Relaxed structures from a DFT study of Si3H8 adsorbed on Si-terminated TaSi2(10-12)

They can include metastable forms and reference structures, such as a clean host or a free molecule. Learned potentials proposed many of the starting structures, and made any amorphous part.

A slab (H8Si63Ta27), relaxed in rev-vdW-DF2 with the first 45 atoms held:
98
Lattice="14.3049 0 0 -4.6427 10.6756 0 0 0 25" pbc="T T F"
Si 10.787 1.638 6
Si 6.519 2.264 6.038
Si -0.298 5.197 6
Si 9.74 5.822 6.038
Si 2.923 8.755 6
Si -1.344 9.381 6.038
Si 13.721 0.529 6.488
Si 2.636 4.087 6.488
Si 5.857 7.646 6.488
Ta 8.317 0.564 6.88
Si 4.068 1.101 6.86
Ta 11.538 4.123 6.88
Si 7.289 4.66 6.86
Ta 0.454 7.681 6.88
Si 10.509 8.218 6.86
Ta 0.257 3.004 7.31
Ta 3.478 6.563 7.31
Ta 6.698 10.121 7.31
Ta 1.67 0.107 7.74
Ta 4.891 3.665 7.74
Ta 8.112 7.224 7.74
Si 9.069 3.049 7.759
Si -2.015 6.607 7.759
Si 1.205 10.166 7.759
Si 12.182 1.921 8.132
Si 1.098 5.48 8.132
Si 4.319 9.038 8.132
Si 6.761 2.045 8.581
Si 2.493 2.671 8.62
Si 9.981 5.604 8.581
Si 5.714 6.229 8.62
Si -1.103 9.162 8.581
Si 8.935 9.788 8.62
Si 9.695 0.936 9.069
Si -1.389 4.494 9.069
Si 1.831 8.053 9.069
Si 0.042 1.508 9.442
Si 3.263 5.067 9.442
Si 6.483 8.625 9.442
Ta 4.291 0.971 9.461
Ta 7.512 4.53 9.461
Ta 10.733 8.088 9.461
Ta 10.536 3.411 9.891
Ta -0.548 6.97 9.891
Ta 2.672 10.528 9.891
Ta 11.947 0.523 10.315
Si 5.031 3.434 10.31
Ta 0.865 4.072 10.295
Si 8.253 7.008 10.297
Ta 4.08 7.631 10.299
Si -2.795 10.556 10.344
Si 8.175 2.323 10.685
Si 11.404 5.886 10.684
Si 0.304 9.443 10.738
Si 12.782 3.097 11.228
Si 5.917 6.025 11.246
Si 1.692 6.631 11.159
Si 9.153 9.558 11.166
Si 4.922 10.186 11.161
Si 2.69 2.432 11.254
Si 5.651 1.36 11.709
Si 8.844 4.947 11.676
Si -2.221 8.459 11.761
Ta 0.273 1.402 12.022
Ta 3.505 4.96 12.023
Ta 6.723 8.513 12.024
Si 10.435 1.896 12.212
Si -0.711 5.504 12.169
Si 2.543 9.016 12.195
Ta 6.517 3.807 12.389
Ta 9.725 7.351 12.368
Ta 3.324 0.22 12.524
Ta 7.94 0.896 12.821
Ta 11.097 4.474 12.816
Si 1.106 3.805 12.929
Si 4.345 7.374 12.943
Ta 0.07 8.04 12.917
Si 12.279 0.163 12.951
Si 4.153 2.709 13.21
Si 7.345 6.231 13.244
Si -3.922 9.81 13.236
Si 8.794 3.26 13.473
Si 12.677 2.426 13.637
Si 1.718 6.172 13.554
Si 4.881 9.731 13.561
Si 1.129 10.474 13.605
Si -2.375 6.782 13.732
H 9.863 4.184 14.342
H 2.903 0.416 14.371
H -0.004 8.245 14.799
Si -1.058 9.602 14.881
Si 12.408 4.242 15.104
H -0.547 4.785 15.462
Si -2.569 8.005 15.737
H -0.261 10.246 15.981
H 10.372 8.284 16.287
H 11.656 3.924 16.358
H -1.741 7.351 16.813

A slab (H8Si63Ta27), relaxed in rev-vdW-DF2 with the first 45 atoms held:
98
Lattice="14.3049 0 0 -4.6427 10.6756 0 0 0 25" pbc="T T F"
Si 10.787 1.638 6
Si 6.519 2.264 6.038
Si -0.298 5.197 6
Si 9.74 5.822 6.038
Si 2.923 8.755 6
Si -1.344 9.381 6.038
Si 13.721 0.529 6.488
Si 2.636 4.087 6.488
Si 5.857 7.646 6.488
Ta 8.317 0.564 6.88
Si 4.068 1.101 6.86
Ta 11.538 4.123 6.88
Si 7.289 4.66 6.86
Ta 0.454 7.681 6.88
Si 10.509 8.218 6.86
Ta 0.257 3.004 7.31
Ta 3.478 6.563 7.31
Ta 6.698 10.121 7.31
Ta 1.67 0.107 7.74
Ta 4.891 3.665 7.74
Ta 8.112 7.224 7.74
Si 9.069 3.049 7.759
Si -2.015 6.607 7.759
Si 1.205 10.166 7.759
Si 12.182 1.921 8.132
Si 1.098 5.48 8.132
Si 4.319 9.038 8.132
Si 6.761 2.045 8.581
Si 2.493 2.671 8.62
Si 9.981 5.604 8.581
Si 5.714 6.229 8.62
Si -1.103 9.162 8.581
Si 8.935 9.788 8.62
Si 9.695 0.936 9.069
Si -1.389 4.494 9.069
Si 1.831 8.053 9.069
Si 0.042 1.508 9.442
Si 3.263 5.067 9.442
Si 6.483 8.625 9.442
Ta 4.291 0.971 9.461
Ta 7.512 4.53 9.461
Ta 10.733 8.088 9.461
Ta 10.536 3.411 9.891
Ta -0.548 6.97 9.891
Ta 2.672 10.528 9.891
Ta 11.945 0.518 10.303
Si 5.075 3.461 10.34
Ta 0.87 4.077 10.296
Si 8.255 7.004 10.314
Ta 4.089 7.629 10.305
Si -2.804 10.564 10.335
Si 8.167 2.321 10.733
Si 11.394 5.888 10.681
Si 0.311 9.445 10.703
Si 2.683 2.422 11.245
Si 12.785 3.086 11.164
Si 1.685 6.655 11.17
Si 9.134 9.56 11.207
Si 4.914 10.205 11.18
Si 5.923 5.982 11.251
Si 5.622 1.334 11.749
Si 8.872 4.925 11.691
Si -2.243 8.454 11.652
Ta 0.271 1.403 12.023
Ta 3.477 5.001 12.003
Ta 6.716 8.517 12.024
Si 10.429 1.901 12.189
Si -0.661 5.47 12.195
Si 2.568 9.026 12.18
Ta 9.755 7.348 12.399
Ta 3.311 0.147 12.541
Ta 6.549 3.761 12.563
Ta 11.163 4.479 12.819
Ta 0.005 8.05 12.849
Si 12.229 0.254 12.948
Ta 7.933 0.934 12.937
Si 1.119 3.823 12.936
Si 4.335 7.354 12.964
Si 4.08 2.812 13.199
Si 7.376 6.27 13.216
Si -3.849 9.788 13.236
Si 12.738 2.619 13.569
Si 9.002 3.383 13.569
Si 1.64 6.202 13.584
Si -2.228 6.828 13.572
Si 4.886 9.686 13.577
Si 1.085 10.353 13.603
H -1.312 9.254 13.683
H 6.189 3.925 14.427
H 2.883 0.197 14.505
H 8.06 1.167 14.834
Si 3.342 1.618 15.034
Si 6.968 2.454 14.952
H 2.056 2.072 15.658
H 7.906 3.202 15.873
Si 5.271 1.566 16.348
H 5.662 0.237 16.912
H 5.029 2.517 17.487

A slab (H8Si63Ta27), relaxed in rev-vdW-DF2 with the first 45 atoms held:
98
Lattice="14.3049 0 0 -4.6427 10.6756 0 0 0 25" pbc="T T F"
Si 10.787 1.638 6
Si 6.519 2.264 6.038
Si -0.298 5.197 6
Si 9.74 5.822 6.038
Si 2.923 8.755 6
Si -1.344 9.381 6.038
Si 13.721 0.529 6.488
Si 2.636 4.087 6.488
Si 5.857 7.646 6.488
Ta 8.317 0.564 6.88
Si 4.068 1.101 6.86
Ta 11.538 4.123 6.88
Si 7.289 4.66 6.86
Ta 0.454 7.681 6.88
Si 10.509 8.218 6.86
Ta 0.257 3.004 7.31
Ta 3.478 6.563 7.31
Ta 6.698 10.121 7.31
Ta 1.67 0.107 7.74
Ta 4.891 3.665 7.74
Ta 8.112 7.224 7.74
Si 9.069 3.049 7.759
Si -2.015 6.607 7.759
Si 1.205 10.166 7.759
Si 12.182 1.921 8.132
Si 1.098 5.48 8.132
Si 4.319 9.038 8.132
Si 6.761 2.045 8.581
Si 2.493 2.671 8.62
Si 9.981 5.604 8.581
Si 5.714 6.229 8.62
Si -1.103 9.162 8.581
Si 8.935 9.788 8.62
Si 9.695 0.936 9.069
Si -1.389 4.494 9.069
Si 1.831 8.053 9.069
Si 0.042 1.508 9.442
Si 3.263 5.067 9.442
Si 6.483 8.625 9.442
Ta 4.291 0.971 9.461
Ta 7.512 4.53 9.461
Ta 10.733 8.088 9.461
Ta 10.536 3.411 9.891
Ta -0.548 6.97 9.891
Ta 2.672 10.528 9.891
Ta 11.953 0.519 10.309
Si 5.04 3.437 10.307
Ta 0.862 4.074 10.304
Si 8.288 7.009 10.337
Ta 4.084 7.638 10.297
Si -2.823 10.563 10.314
Si 8.178 2.33 10.696
Si 11.395 5.879 10.736
Si 0.312 9.45 10.686
Si 12.773 3.091 11.182
Si 5.91 6.005 11.2
Si 1.7 6.636 11.155
Si 9.135 9.549 11.247
Si 4.913 10.203 11.174
Si 2.7 2.458 11.264
Si 5.643 1.361 11.716
Si 8.861 4.921 11.712
Si -2.206 8.478 11.695
Ta 0.278 1.411 12.026
Ta 3.505 4.963 12.023
Ta 6.709 8.526 12.024
Si 10.419 1.905 12.201
Si -0.668 5.467 12.21
Si 2.547 9.037 12.196
Ta 3.326 0.231 12.392
Ta 6.532 3.792 12.379
Ta 9.77 7.341 12.52
Ta 7.904 0.897 12.832
Ta 0.081 8.047 12.821
Si 1.132 3.833 12.948
Ta 11.118 4.484 12.94
Si 4.354 7.371 12.936
Si 12.204 0.231 12.965
Si 4.149 2.665 13.249
Si 7.237 6.236 13.218
Si -3.704 9.839 13.202
Si 8.824 3.242 13.547
Si 12.734 2.58 13.578
Si 1.719 6.234 13.556
Si -2.091 6.934 13.592
Si 4.86 9.732 13.579
Si 1.01 10.43 13.617
H 9.411 7.605 14.361
H 11.039 4.737 14.845
Si 10.087 6.116 14.914
H 8.844 5.547 15.554
H -0.544 5.143 15.878
H -2.885 8.619 16.394
Si -2.937 7.141 16.632
H 0.262 7.261 16.76
Si -0.789 6.21 16.9
H 10.598 6.92 17.906
H -0.677 5.586 18.255
